Relaxed structures from a DFT study of Sn on Mo's site in free-standing monolayer 2H-MoS2

They can include metastable forms and reference structures, such as a clean host or a free molecule. Learned potentials proposed many of the starting structures, and made any amorphous part.

A slab (Mo80S162Sn, charge +1, net moment 3 μB), relaxed in r2SCAN+rVV10:
243
Lattice="28.5506 0 0 -14.2753 24.7256 0 0 0 19" pbc="T T F"
S 6.367 1.839 7.947
S 9.532 1.836 7.946
S 12.694 1.834 7.949
S 15.857 1.834 7.949
S 19.019 1.835 7.948
S 22.183 1.839 7.946
S 0 1.991 7.925
S 4.776 4.594 7.947
S 7.944 4.586 7.949
S 11.11 4.583 7.948
S 14.275 4.582 7.948
S 17.441 4.583 7.948
S 20.607 4.586 7.949
S 23.774 4.594 7.947
S -1.606 4.657 7.932
S 1.607 4.657 7.933
S 6.355 7.337 7.948
S 9.524 7.33 7.948
S 12.692 7.328 7.948
S 15.859 7.328 7.948
S 19.027 7.33 7.948
S 22.196 7.337 7.948
S -3.186 7.357 7.947
S 0 7.364 7.949
S 3.187 7.357 7.947
S -4.765 10.086 7.948
S -1.59 10.091 7.948
S 1.59 10.091 7.948
S 4.765 10.086 7.948
S 7.936 10.076 7.949
S 11.106 10.072 7.948
S 14.275 10.071 7.948
S 17.445 10.072 7.948
S 20.615 10.076 7.949
S -6.344 12.821 7.948
S -3.173 12.827 7.949
S 0 12.828 7.949
S 3.173 12.827 7.949
S 6.344 12.821 7.948
S 9.517 12.815 7.949
S 12.689 12.812 7.948
S 15.861 12.812 7.948
S 19.034 12.815 7.949
S -7.923 15.556 7.948
S -4.754 15.565 7.949
S -1.585 15.569 7.949
S 1.585 15.569 7.949
S 4.754 15.565 7.949
S 7.923 15.556 7.948
S 11.1 15.552 7.947
S 14.275 15.553 7.949
S 17.451 15.552 7.947
S -9.497 18.287 7.947
S -6.33 18.304 7.947
S -3.166 18.311 7.949
S 0 18.314 7.949
S 3.166 18.311 7.949
S 6.33 18.304 7.947
S 9.497 18.286 7.947
S 12.684 18.291 7.947
S 15.866 18.291 7.947
S -11.045 21.005 7.932
S -7.897 21.043 7.948
S 7.897 21.042 7.948
S 11.045 21.005 7.932
S -4.741 21.055 7.946
S -1.581 21.06 7.949
S 1.581 21.06 7.949
S 4.741 21.057 7.948
S -12.55 23.729 7.925
S 12.551 23.729 7.924
S -9.438 23.788 7.932
S -6.31 23.806 7.947
S -3.158 23.809 7.948
S 0 23.81 7.948
S 3.158 23.809 7.948
S 6.31 23.806 7.946
S 9.438 23.787 7.931
S 3.186 1.839 7.965
S 25.365 1.839 7.964
S 14.276 21.046 7.963
Sn 0 -0.001 9.498
Mo 9.538 0.003 9.505
Mo 12.696 0.002 9.506
Mo 15.855 0.002 9.506
Mo 19.012 0.002 9.505
Mo 4.783 2.761 9.503
Mo 7.948 2.752 9.504
Mo 11.111 2.752 9.505
Mo 14.275 2.751 9.506
Mo 17.439 2.752 9.505
Mo 20.603 2.752 9.504
Mo 23.767 2.761 9.502
Mo -1.627 2.872 9.501
Mo 1.627 2.871 9.502
Mo -3.19 5.53 9.503
Mo 0 5.536 9.503
Mo 3.191 5.53 9.504
Mo 6.357 5.507 9.505
Mo 9.527 5.5 9.505
Mo 12.692 5.498 9.506
Mo 15.858 5.498 9.506
Mo 19.024 5.5 9.505
Mo 22.193 5.507 9.504
Mo 7.939 8.247 9.505
Mo 11.107 8.243 9.506
Mo 14.275 8.242 9.506
Mo 17.443 8.243 9.506
Mo 20.612 8.247 9.505
Mo -4.771 8.26 9.505
Mo -1.593 8.266 9.505
Mo 1.593 8.266 9.505
Mo 4.771 8.26 9.505
Mo -6.35 10.994 9.506
Mo -3.176 10.999 9.506
Mo 0 11.001 9.506
Mo 3.176 10.999 9.506
Mo 6.349 10.994 9.506
Mo 9.52 10.987 9.506
Mo 12.69 10.985 9.506
Mo 15.86 10.985 9.506
Mo 19.03 10.987 9.506
Mo -7.929 13.73 9.506
Mo -4.758 13.736 9.506
Mo -1.586 13.74 9.506
Mo 1.586 13.74 9.506
Mo 4.758 13.736 9.506
Mo 7.929 13.73 9.506
Mo 11.103 13.727 9.505
Mo 14.275 13.725 9.505
Mo 17.448 13.727 9.505
Mo -6.338 16.475 9.506
Mo -3.169 16.482 9.506
Mo 0 16.484 9.506
Mo 3.169 16.482 9.506
Mo 6.338 16.475 9.506
Mo 9.509 16.463 9.505
Mo 12.685 16.466 9.504
Mo 15.866 16.466 9.504
Mo 19.042 16.463 9.505
Mo -11.081 19.197 9.503
Mo -7.913 19.212 9.505
Mo -4.748 19.225 9.506
Mo -1.583 19.229 9.506
Mo 1.583 19.229 9.506
Mo 4.748 19.225 9.506
Mo 7.913 19.212 9.505
Mo 11.081 19.196 9.503
Mo 14.275 19.202 9.503
Mo -12.602 21.88 9.501
Mo 12.602 21.88 9.501
Mo -9.48 21.956 9.503
Mo -6.32 21.971 9.504
Mo -3.162 21.977 9.506
Mo 0 21.978 9.506
Mo 3.162 21.977 9.506
Mo 6.32 21.971 9.504
Mo 9.48 21.956 9.502
Mo -10.974 24.698 9.502
Mo -7.89 24.722 9.503
Mo 7.89 24.722 9.503
Mo 10.974 24.698 9.5
S 3.185 1.838 11.04
S 25.365 1.838 11.039
S 14.275 21.047 11.04
S 6.367 1.838 11.06
S 9.531 1.836 11.063
S 12.694 1.834 11.062
S 15.857 1.834 11.062
S 19.02 1.835 11.061
S 22.184 1.838 11.06
S 0 1.988 11.076
S 4.776 4.593 11.061
S 7.943 4.585 11.06
S 11.11 4.583 11.062
S 14.275 4.582 11.063
S 17.441 4.583 11.062
S 20.608 4.585 11.06
S 23.775 4.593 11.06
S -1.606 4.655 11.073
S 1.606 4.655 11.074
S 6.354 7.336 11.061
S 9.524 7.33 11.062
S 12.692 7.327 11.063
S 15.859 7.327 11.063
S 19.027 7.33 11.062
S 22.196 7.336 11.061
S -3.186 7.356 11.062
S 0 7.362 11.06
S 3.186 7.356 11.062
S -4.765 10.086 11.063
S -1.59 10.09 11.062
S 1.59 10.09 11.062
S 4.765 10.086 11.063
S 7.936 10.076 11.062
S 11.106 10.072 11.063
S 14.275 10.071 11.063
S 17.445 10.072 11.063
S 20.615 10.076 11.062
S -6.345 12.821 11.063
S -3.173 12.826 11.063
S 0 12.828 11.063
S 3.173 12.826 11.063
S 6.345 12.821 11.063
S 9.517 12.815 11.062
S 12.689 12.813 11.062
S 15.861 12.813 11.062
S 19.034 12.815 11.062
S -7.923 15.556 11.063
S -4.754 15.565 11.063
S -1.585 15.569 11.063
S 1.585 15.569 11.063
S 4.754 15.565 11.063
S 7.923 15.556 11.063
S 11.1 15.553 11.063
S 14.275 15.553 11.06
S 17.45 15.553 11.063
S -9.498 18.288 11.062
S -6.331 18.304 11.064
S -3.166 18.312 11.063
S 0 18.314 11.063
S 3.166 18.312 11.063
S 6.331 18.304 11.064
S 9.498 18.288 11.062
S 12.685 18.292 11.06
S 15.866 18.292 11.06
S -11.047 21.006 11.073
S -7.899 21.044 11.06
S 7.899 21.044 11.059
S 11.047 21.006 11.072
S -4.742 21.056 11.064
S -1.581 21.06 11.063
S 1.581 21.06 11.063
S 4.742 21.057 11.062
S -12.552 23.73 11.076
S 12.552 23.731 11.075
S -9.44 23.788 11.073
S -6.311 23.806 11.062
S -3.159 23.809 11.063
S 0 23.81 11.063
S 3.159 23.809 11.063
S 6.312 23.806 11.062
S 9.44 23.788 11.072

A slab (Mo35S72Sn, net moment 2 μB), relaxed in rev-vdW-DF2:
108
Lattice="19.0201 0 0 -9.5101 16.4719 0 0 0 19" pbc="T T F"
S 3.193 1.843 7.937
S 6.356 1.834 7.93
S 9.512 1.832 7.928
S 12.673 1.835 7.931
S -0.013 1.993 7.909
S -1.601 4.65 7.915
S 1.604 4.627 7.922
S 4.766 4.587 7.93
S 7.93 4.578 7.93
S 11.094 4.578 7.931
S 14.259 4.584 7.929
S -3.172 7.34 7.927
S 0.003 7.345 7.928
S 3.174 7.335 7.926
S 6.343 7.321 7.929
S 9.512 7.319 7.931
S 12.68 7.321 7.929
S -4.74 10.055 7.927
S -1.579 10.07 7.926
S 1.582 10.068 7.927
S 4.743 10.053 7.927
S 7.926 10.058 7.931
S 11.1 10.056 7.929
S -6.284 12.761 7.915
S -3.147 12.802 7.928
S 0 12.807 7.926
S 3.148 12.798 7.929
S 6.287 12.762 7.913
S -7.789 15.463 7.909
S -4.701 15.546 7.922
S 4.686 15.535 7.913
S 7.774 15.469 7.909
S -1.571 15.553 7.926
S 1.568 15.553 7.927
S 15.849 1.829 7.951
S 9.509 12.812 7.952
Sn 0.01 0.005 9.5
Mo 3.271 0.009 9.499
Mo 9.509 0.001 9.499
Mo 7.934 2.748 9.499
Mo 11.091 2.747 9.499
Mo 1.644 2.828 9.499
Mo 4.777 2.758 9.499
Mo 14.254 2.757 9.499
Mo -1.613 2.866 9.499
Mo -3.18 5.521 9.499
Mo 0 5.526 9.499
Mo 3.18 5.518 9.499
Mo 6.348 5.497 9.499
Mo 9.512 5.492 9.499
Mo 12.678 5.496 9.499
Mo -4.754 8.237 9.499
Mo -1.583 8.249 9.499
Mo 1.588 8.247 9.499
Mo 4.756 8.234 9.499
Mo 7.925 8.232 9.499
Mo 11.099 8.232 9.499
Mo -6.318 10.958 9.499
Mo -3.158 10.976 9.499
Mo 0.002 10.982 9.499
Mo 3.161 10.973 9.499
Mo 6.321 10.959 9.499
Mo 9.515 10.965 9.499
Mo -7.834 13.642 9.5
Mo 7.838 13.627 9.5
Mo -4.724 13.709 9.499
Mo -1.573 13.723 9.499
Mo 1.573 13.722 9.499
Mo 4.724 13.708 9.499
Mo 6.211 16.446 9.5
Mo -3.141 16.467 9.499
Mo 3.141 16.466 9.499
S 15.849 1.83 11.047
S 9.509 12.811 11.048
S 3.193 1.843 11.061
S 6.356 1.834 11.067
S 9.512 1.832 11.069
S 12.673 1.835 11.067
S -0.013 1.994 11.09
S 1.604 4.628 11.076
S 4.767 4.587 11.068
S 7.93 4.578 11.067
S 11.094 4.577 11.066
S 14.259 4.585 11.069
S -1.601 4.65 11.084
S -3.172 7.34 11.071
S 0.003 7.345 11.07
S 3.174 7.335 11.072
S 6.343 7.321 11.069
S 9.512 7.319 11.067
S 12.681 7.321 11.069
S -4.74 10.055 11.071
S -1.579 10.07 11.072
S 1.582 10.068 11.072
S 4.743 10.053 11.071
S 7.926 10.057 11.067
S 11.1 10.056 11.069
S -6.283 12.761 11.084
S -3.147 12.802 11.07
S 0 12.807 11.072
S 3.147 12.798 11.069
S 6.286 12.761 11.086
S -7.788 15.463 11.091
S -4.701 15.546 11.076
S 4.685 15.535 11.086
S 7.773 15.469 11.091
S -1.571 15.553 11.071
S 1.568 15.553 11.071

A slab (Mo80S162Sn, net moment 2 μB), relaxed in r2SCAN+rVV10:
243
Lattice="28.5506 0 0 -14.2753 24.7256 0 0 0 19" pbc="T T F"
S 6.372 1.836 7.945
S 9.533 1.833 7.943
S 12.695 1.833 7.942
S 15.858 1.833 7.943
S 19.022 1.833 7.942
S 22.189 1.834 7.944
S 3.209 1.852 7.949
S -0.007 1.981 7.922
S 1.611 4.635 7.937
S 4.776 4.6 7.945
S 7.944 4.586 7.943
S 11.11 4.582 7.943
S 14.277 4.581 7.943
S 17.444 4.582 7.943
S 20.612 4.583 7.944
S 23.782 4.589 7.943
S -1.599 4.657 7.93
S 6.354 7.339 7.943
S 9.523 7.331 7.943
S 12.692 7.328 7.943
S 15.861 7.328 7.943
S 19.03 7.329 7.943
S 22.2 7.334 7.943
S -3.181 7.356 7.942
S 0.005 7.361 7.943
S 3.184 7.356 7.94
S -4.762 10.085 7.942
S -1.587 10.09 7.942
S 1.59 10.092 7.942
S 4.763 10.087 7.942
S 7.935 10.078 7.942
S 11.106 10.074 7.943
S 14.276 10.072 7.943
S 17.447 10.073 7.943
S 20.618 10.076 7.943
S -6.343 12.821 7.942
S -3.172 12.826 7.942
S 0 12.829 7.942
S 3.172 12.827 7.942
S 6.343 12.821 7.942
S 9.517 12.817 7.943
S 12.69 12.816 7.943
S 15.862 12.816 7.943
S 19.035 12.818 7.943
S -7.922 15.559 7.942
S -4.753 15.566 7.942
S -1.585 15.569 7.942
S 1.583 15.568 7.942
S 4.751 15.564 7.942
S 7.92 15.556 7.942
S 11.098 15.557 7.942
S 14.275 15.559 7.944
S 17.451 15.559 7.942
S -9.496 18.293 7.942
S -6.33 18.307 7.941
S -3.166 18.311 7.942
S -0.001 18.312 7.942
S 3.163 18.31 7.942
S 6.326 18.301 7.941
S 9.492 18.286 7.942
S 12.684 18.299 7.944
S 15.865 18.301 7.943
S -11.042 21.012 7.93
S -7.898 21.049 7.943
S 7.89 21.038 7.943
S 11.036 21.003 7.928
S -4.74 21.056 7.941
S -1.581 21.059 7.942
S 1.579 21.058 7.942
S 4.737 21.053 7.941
S -12.561 23.728 7.921
S 12.544 23.726 7.934
S -9.455 23.802 7.936
S -6.312 23.805 7.94
S -3.158 23.808 7.942
S -0.001 23.808 7.942
S 3.156 23.807 7.942
S 6.307 23.802 7.942
S 9.433 23.781 7.927
S 25.377 1.83 7.967
S 14.274 21.062 7.967
Sn 0.035 0.019 9.5
Mo 3.279 0.021 9.499
Mo 9.538 -0.001 9.499
Mo 12.696 0.001 9.499
Mo 15.855 0 9.499
Mo 19.01 -0.001 9.499
Mo 14.277 2.75 9.499
Mo 20.606 2.749 9.499
Mo 1.658 2.829 9.499
Mo 4.789 2.765 9.499
Mo 7.952 2.753 9.499
Mo 11.114 2.75 9.499
Mo 17.441 2.75 9.499
Mo 23.774 2.757 9.499
Mo -1.609 2.871 9.5
Mo -3.186 5.53 9.499
Mo 0.004 5.536 9.499
Mo 3.187 5.535 9.499
Mo 6.36 5.509 9.499
Mo 9.527 5.5 9.499
Mo 12.694 5.498 9.499
Mo 15.861 5.497 9.499
Mo 19.028 5.498 9.499
Mo 22.199 5.503 9.499
Mo 7.939 8.25 9.499
Mo 11.108 8.244 9.499
Mo 14.277 8.243 9.499
Mo 17.446 8.243 9.499
Mo 20.616 8.246 9.499
Mo -4.767 8.259 9.499
Mo -1.588 8.266 9.499
Mo 1.595 8.268 9.499
Mo 4.769 8.261 9.499
Mo -6.347 10.994 9.499
Mo -3.174 10.999 9.499
Mo 0.001 11.002 9.499
Mo 3.176 11.001 9.499
Mo 6.348 10.995 9.499
Mo 9.52 10.989 9.499
Mo 12.691 10.987 9.499
Mo 15.862 10.987 9.499
Mo 19.033 10.988 9.499
Mo -7.928 13.732 9.499
Mo -4.757 13.737 9.499
Mo -1.586 13.741 9.499
Mo 1.585 13.741 9.499
Mo 4.756 13.737 9.499
Mo 7.927 13.73 9.499
Mo 11.102 13.73 9.499
Mo 14.276 13.73 9.499
Mo 17.449 13.731 9.499
Mo -9.507 16.468 9.499
Mo -6.337 16.477 9.499
Mo -3.168 16.482 9.499
Mo -0.001 16.483 9.499
Mo 3.167 16.481 9.499
Mo 6.334 16.474 9.499
Mo 9.505 16.464 9.499
Mo 12.684 16.471 9.499
Mo 15.865 16.473 9.499
Mo -11.079 19.202 9.499
Mo -7.91 19.217 9.499
Mo -4.747 19.225 9.499
Mo -1.583 19.228 9.499
Mo 1.581 19.228 9.499
Mo 4.744 19.223 9.499
Mo 7.906 19.209 9.499
Mo 11.073 19.196 9.499
Mo 14.275 19.211 9.5
Mo -12.592 21.896 9.5
Mo 9.469 21.95 9.5
Mo 12.586 21.879 9.5
Mo -9.479 21.961 9.499
Mo -6.318 21.973 9.499
Mo -3.16 21.975 9.499
Mo -0.001 21.976 9.499
Mo 3.158 21.974 9.499
Mo 6.313 21.968 9.499
Mo -7.888 24.718 9.499
Mo 7.886 24.717 9.499
Mo 10.965 24.686 9.5
S 25.377 1.831 11.033
S 3.209 1.852 11.05
S 14.274 21.062 11.033
S 6.372 1.836 11.053
S 9.533 1.833 11.055
S 12.695 1.833 11.056
S 15.858 1.833 11.056
S 19.022 1.833 11.056
S 22.189 1.835 11.054
S -0.007 1.982 11.078
S 1.611 4.636 11.062
S 4.776 4.6 11.053
S 7.944 4.586 11.054
S 11.11 4.582 11.055
S 14.277 4.581 11.056
S 17.444 4.582 11.055
S 20.612 4.583 11.054
S 23.782 4.589 11.055
S -1.599 4.657 11.068
S 6.354 7.338 11.056
S 9.523 7.331 11.055
S 12.692 7.328 11.055
S 15.861 7.328 11.055
S 19.03 7.329 11.055
S 22.2 7.334 11.055
S -3.181 7.356 11.056
S 0.005 7.361 11.055
S 3.184 7.357 11.058
S -4.762 10.085 11.056
S -1.587 10.09 11.056
S 1.59 10.092 11.057
S 4.763 10.087 11.056
S 7.935 10.078 11.056
S 11.106 10.074 11.056
S 14.276 10.072 11.055
S 17.447 10.073 11.055
S 20.618 10.076 11.055
S -6.343 12.821 11.056
S -3.172 12.826 11.056
S 0 12.829 11.056
S 3.172 12.827 11.057
S 6.343 12.821 11.056
S 9.517 12.817 11.056
S 12.69 12.816 11.055
S 15.862 12.816 11.055
S 19.035 12.818 11.055
S -7.922 15.559 11.056
S -4.753 15.566 11.056
S -1.585 15.569 11.056
S 1.583 15.568 11.056
S 4.751 15.564 11.057
S 7.92 15.556 11.057
S 11.098 15.557 11.056
S 14.275 15.559 11.054
S 17.452 15.559 11.056
S -9.496 18.293 11.056
S -6.33 18.307 11.058
S -3.166 18.311 11.056
S -0.001 18.312 11.056
S 3.163 18.31 11.057
S 6.326 18.301 11.057
S 9.492 18.286 11.057
S 12.684 18.299 11.055
S 15.865 18.301 11.055
S -11.041 21.012 11.068
S -7.898 21.049 11.055
S 7.89 21.038 11.056
S 11.035 21.003 11.072
S -4.74 21.056 11.057
S -1.581 21.059 11.057
S 1.579 21.058 11.057
S 4.737 21.053 11.057
S -12.561 23.728 11.079
S 12.544 23.726 11.067
S -9.455 23.802 11.062
S -6.312 23.805 11.058
S -3.158 23.808 11.056
S -0.001 23.808 11.056
S 3.156 23.807 11.057
S 6.307 23.802 11.057
S 9.432 23.781 11.072

A slab (Mo35S72Sn, charge -1, net moment 1 μB), relaxed in rev-vdW-DF2:
108
Lattice="19.0201 0 0 -9.5101 16.4719 0 0 0 19" pbc="T T F"
S 3.182 1.836 7.948
S 6.352 1.831 7.933
S 9.512 1.829 7.932
S 12.673 1.83 7.933
S 15.849 1.831 7.949
S 0.009 1.999 7.912
S -1.597 4.639 7.919
S 1.603 4.643 7.918
S 4.762 4.585 7.933
S 7.928 4.576 7.933
S 11.095 4.575 7.934
S 14.262 4.581 7.932
S -3.171 7.337 7.928
S 0.001 7.347 7.929
S 3.172 7.34 7.927
S 6.34 7.321 7.932
S 9.511 7.318 7.933
S 12.682 7.32 7.931
S -4.741 10.056 7.928
S -1.58 10.069 7.927
S 1.58 10.069 7.928
S 4.74 10.055 7.927
S 7.92 10.056 7.933
S 11.1 10.056 7.933
S -6.296 12.769 7.92
S -3.149 12.8 7.93
S 0 12.806 7.928
S 3.148 12.798 7.93
S 6.292 12.762 7.919
S 9.511 12.798 7.948
S -7.789 15.48 7.911
S -4.694 15.539 7.919
S -1.568 15.549 7.928
S 1.571 15.549 7.929
S 4.694 15.535 7.92
S 7.781 15.465 7.911
Mo 7.933 2.745 9.5
Mo 11.093 2.744 9.5
Mo 4.771 2.755 9.5
Mo 14.254 2.751 9.5
Mo -1.622 2.851 9.5
Mo 1.635 2.855 9.5
Mo -3.175 5.519 9.5
Mo 0.002 5.53 9.5
Mo 3.178 5.526 9.5
Mo 6.344 5.495 9.5
Mo 9.512 5.49 9.5
Mo 12.68 5.493 9.5
Mo -4.752 8.236 9.5
Mo -1.585 8.25 9.5
Mo 4.752 8.238 9.5
Mo 7.923 8.23 9.5
Mo 11.099 8.229 9.5
Mo 1.586 8.251 9.5
Mo -6.316 10.96 9.5
Mo -3.159 10.974 9.5
Mo 0 10.981 9.5
Mo 3.158 10.974 9.5
Mo 6.314 10.957 9.5
Mo 9.509 10.962 9.5
Mo -7.862 13.635 9.5
Mo 7.857 13.629 9.5
Mo -4.725 13.709 9.5
Mo -1.573 13.72 9.5
Mo 1.574 13.719 9.5
Mo 4.722 13.705 9.501
Sn -9.509 16.469 9.499
Mo -6.227 16.462 9.5
Mo -3.139 16.461 9.5
Mo 0.001 16.468 9.5
Mo 3.142 16.462 9.501
Mo 6.229 16.451 9.5
S 3.182 1.836 11.052
S 6.352 1.83 11.067
S 9.512 1.829 11.069
S 12.673 1.83 11.069
S 15.849 1.831 11.052
S 0.009 1.999 11.088
S -1.597 4.639 11.082
S 1.603 4.643 11.082
S 4.762 4.585 11.067
S 7.928 4.576 11.067
S 11.095 4.575 11.067
S 14.262 4.581 11.068
S -3.171 7.337 11.072
S 0.001 7.347 11.071
S 3.172 7.34 11.073
S 6.34 7.321 11.068
S 9.511 7.318 11.067
S 12.682 7.32 11.069
S -4.741 10.056 11.072
S -1.58 10.069 11.073
S 1.579 10.069 11.073
S 4.74 10.055 11.073
S 7.92 10.055 11.068
S 11.1 10.056 11.067
S -6.296 12.768 11.081
S -3.149 12.8 11.07
S 0 12.806 11.073
S 3.148 12.798 11.071
S 6.292 12.762 11.082
S 9.511 12.798 11.054
S -7.79 15.48 11.088
S -4.694 15.539 11.081
S -1.568 15.549 11.073
S 1.571 15.549 11.072
S 4.694 15.535 11.082
S 7.782 15.466 11.089

A slab (Mo80S162Sn, charge -1, net moment 1 μB), relaxed in r2SCAN+rVV10:
243
Lattice="28.5506 0 0 -14.2753 24.7256 0 0 0 19" pbc="T T F"
S 6.365 1.834 7.948
S 9.529 1.831 7.945
S 12.695 1.831 7.944
S 15.861 1.83 7.945
S 19.029 1.829 7.945
S 22.201 1.829 7.947
S 0.012 1.998 7.935
S 4.772 4.603 7.948
S 7.94 4.584 7.946
S 11.109 4.58 7.945
S 14.278 4.579 7.945
S 17.449 4.578 7.945
S 20.62 4.579 7.946
S 23.791 4.584 7.946
S -1.593 4.666 7.93
S 1.613 4.659 7.934
S 6.352 7.34 7.945
S 9.522 7.329 7.945
S 12.693 7.326 7.945
S 15.864 7.325 7.945
S 19.035 7.326 7.945
S 22.205 7.331 7.945
S -3.178 7.36 7.944
S 0.006 7.374 7.944
S 3.185 7.369 7.941
S -4.76 10.087 7.943
S -1.586 10.098 7.942
S 1.589 10.101 7.942
S 4.763 10.093 7.943
S 7.933 10.078 7.944
S 11.105 10.072 7.944
S 14.277 10.071 7.945
S 17.449 10.071 7.945
S 20.621 10.074 7.945
S -6.342 12.822 7.943
S -3.172 12.83 7.943
S -0.001 12.834 7.943
S 3.17 12.832 7.942
S 6.341 12.823 7.943
S 9.514 12.816 7.944
S 12.689 12.815 7.945
S 15.864 12.815 7.945
S 19.037 12.816 7.944
S -7.922 15.56 7.944
S -4.753 15.567 7.943
S -1.586 15.571 7.943
S 1.581 15.571 7.942
S 4.748 15.565 7.942
S 7.916 15.555 7.943
S 11.095 15.554 7.945
S 14.275 15.557 7.946
S 17.454 15.558 7.945
S -9.496 18.295 7.942
S -6.331 18.306 7.943
S -3.167 18.312 7.943
S -0.003 18.314 7.943
S 3.16 18.31 7.942
S 6.322 18.299 7.942
S 9.486 18.283 7.941
S 12.675 18.292 7.948
S 15.87 18.297 7.948
S -11.064 21.021 7.935
S -7.907 21.049 7.947
S 7.893 21.033 7.944
S 11.047 20.999 7.934
S -4.744 21.055 7.943
S -1.583 21.059 7.943
S 1.578 21.058 7.943
S 4.737 21.051 7.942
S -12.581 23.747 7.923
S 12.551 23.715 7.935
S -9.461 23.797 7.935
S -6.317 23.802 7.942
S -3.161 23.806 7.944
S 0 23.807 7.943
S 3.159 23.804 7.943
S 6.312 23.798 7.944
S 9.438 23.771 7.931
S 3.2 1.85 7.957
S 25.396 1.821 7.972
S 14.273 21.03 7.958
Mo 3.281 0.01 9.5
Mo 12.695 -0.002 9.5
Mo 15.856 -0.002 9.5
Mo 11.112 2.748 9.5
Mo 14.278 2.747 9.5
Mo 17.446 2.747 9.5
Mo 20.615 2.745 9.5
Mo 4.782 2.766 9.5
Mo 7.948 2.751 9.5
Mo 23.787 2.75 9.501
Mo -1.598 2.884 9.501
Mo 1.655 2.861 9.5
Mo -3.18 5.535 9.5
Mo 6.357 5.511 9.5
Mo 9.525 5.499 9.5
Mo 12.694 5.495 9.5
Mo 15.864 5.494 9.5
Mo 19.033 5.495 9.5
Mo 22.206 5.5 9.5
Mo 0.008 5.553 9.5
Mo 3.187 5.552 9.5
Mo 11.107 8.242 9.5
Mo 14.278 8.24 9.5
Mo 17.449 8.24 9.5
Mo 20.62 8.244 9.5
Mo -4.764 8.261 9.5
Mo -1.587 8.276 9.5
Mo 1.595 8.28 9.5
Mo 4.769 8.269 9.5
Mo 7.938 8.25 9.5
Mo -6.345 10.995 9.5
Mo -3.174 11.004 9.5
Mo 0 11.01 9.5
Mo 3.175 11.008 9.5
Mo 6.347 10.998 9.5
Mo 9.518 10.988 9.5
Mo 12.691 10.985 9.5
Mo 15.864 10.985 9.5
Mo 19.035 10.987 9.5
Mo -7.926 13.732 9.5
Mo -4.757 13.739 9.5
Mo -1.587 13.745 9.5
Mo 1.584 13.745 9.5
Mo 4.754 13.739 9.5
Mo 7.925 13.73 9.5
Mo 11.099 13.727 9.5
Mo 14.276 13.727 9.5
Mo 17.452 13.729 9.5
Mo -9.505 16.469 9.5
Mo -6.336 16.477 9.5
Mo -3.169 16.483 9.5
Mo -0.003 16.485 9.5
Mo 3.164 16.482 9.5
Mo 6.33 16.472 9.5
Mo 9.499 16.462 9.5
Mo 12.682 16.465 9.5
Mo 15.867 16.467 9.5
Mo -11.073 19.206 9.5
Mo -7.912 19.215 9.5
Mo -4.748 19.225 9.5
Mo -1.584 19.228 9.5
Mo 1.579 19.227 9.5
Mo 4.741 19.221 9.5
Mo 7.902 19.204 9.5
Mo 11.06 19.19 9.501
Mo 14.271 19.201 9.501
Mo 9.47 21.942 9.501
Mo 12.625 21.862 9.501
Mo 15.908 21.879 9.501
Mo -9.489 21.962 9.5
Mo -6.321 21.97 9.5
Mo -3.162 21.974 9.5
Mo -0.002 21.975 9.5
Mo 3.159 21.972 9.5
Mo 6.315 21.962 9.5
Sn -14.258 24.716 9.5
Mo -7.894 24.712 9.5
Mo -4.74 24.722 9.5
Mo 4.739 24.721 9.5
Mo 7.892 24.711 9.501
Mo 10.979 24.667 9.501
S 3.2 1.85 11.043
S 25.396 1.821 11.029
S 14.273 21.03 11.044
S 6.365 1.833 11.052
S 9.529 1.831 11.056
S 12.695 1.831 11.056
S 15.861 1.83 11.056
S 19.029 1.829 11.056
S 22.201 1.83 11.055
S 0.012 1.998 11.066
S 4.772 4.603 11.053
S 7.94 4.584 11.055
S 11.109 4.58 11.056
S 14.278 4.579 11.056
S 17.449 4.578 11.056
S 20.62 4.579 11.054
S 23.791 4.584 11.055
S -1.593 4.666 11.071
S 1.613 4.659 11.067
S 6.352 7.34 11.056
S 9.522 7.329 11.056
S 12.693 7.326 11.056
S 15.864 7.325 11.056
S 19.035 7.326 11.056
S 22.205 7.331 11.056
S -3.178 7.36 11.057
S 0.006 7.374 11.057
S 3.185 7.369 11.06
S -4.76 10.087 11.057
S -1.586 10.098 11.059
S 1.589 10.101 11.059
S 4.763 10.093 11.058
S 7.933 10.078 11.057
S 11.105 10.072 11.056
S 14.277 10.071 11.056
S 17.449 10.071 11.056
S 20.621 10.074 11.056
S -6.342 12.822 11.058
S -3.172 12.83 11.058
S -0.001 12.834 11.058
S 3.17 12.832 11.059
S 6.341 12.823 11.058
S 9.514 12.816 11.057
S 12.689 12.815 11.056
S 15.864 12.815 11.056
S 19.037 12.816 11.056
S -7.922 15.56 11.057
S -4.753 15.567 11.058
S -1.586 15.571 11.058
S 1.581 15.571 11.058
S 4.748 15.565 11.059
S 7.916 15.555 11.058
S 11.095 15.554 11.056
S 14.275 15.557 11.055
S 17.454 15.558 11.056
S -9.496 18.295 11.058
S -6.331 18.306 11.058
S -3.167 18.312 11.058
S -0.003 18.314 11.058
S 3.16 18.31 11.058
S 6.321 18.299 11.059
S 9.485 18.283 11.06
S 12.674 18.292 11.053
S 15.87 18.297 11.053
S -11.064 21.021 11.066
S -7.907 21.049 11.054
S 7.892 21.033 11.057
S 11.047 20.999 11.067
S -4.744 21.055 11.058
S -1.583 21.059 11.058
S 1.578 21.058 11.058
S 4.737 21.051 11.058
S -12.581 23.748 11.077
S 12.551 23.716 11.066
S -9.461 23.797 11.065
S -6.317 23.802 11.058
S -3.161 23.806 11.057
S 0 23.807 11.058
S 3.159 23.804 11.057
S 6.312 23.798 11.057
S 9.438 23.772 11.071
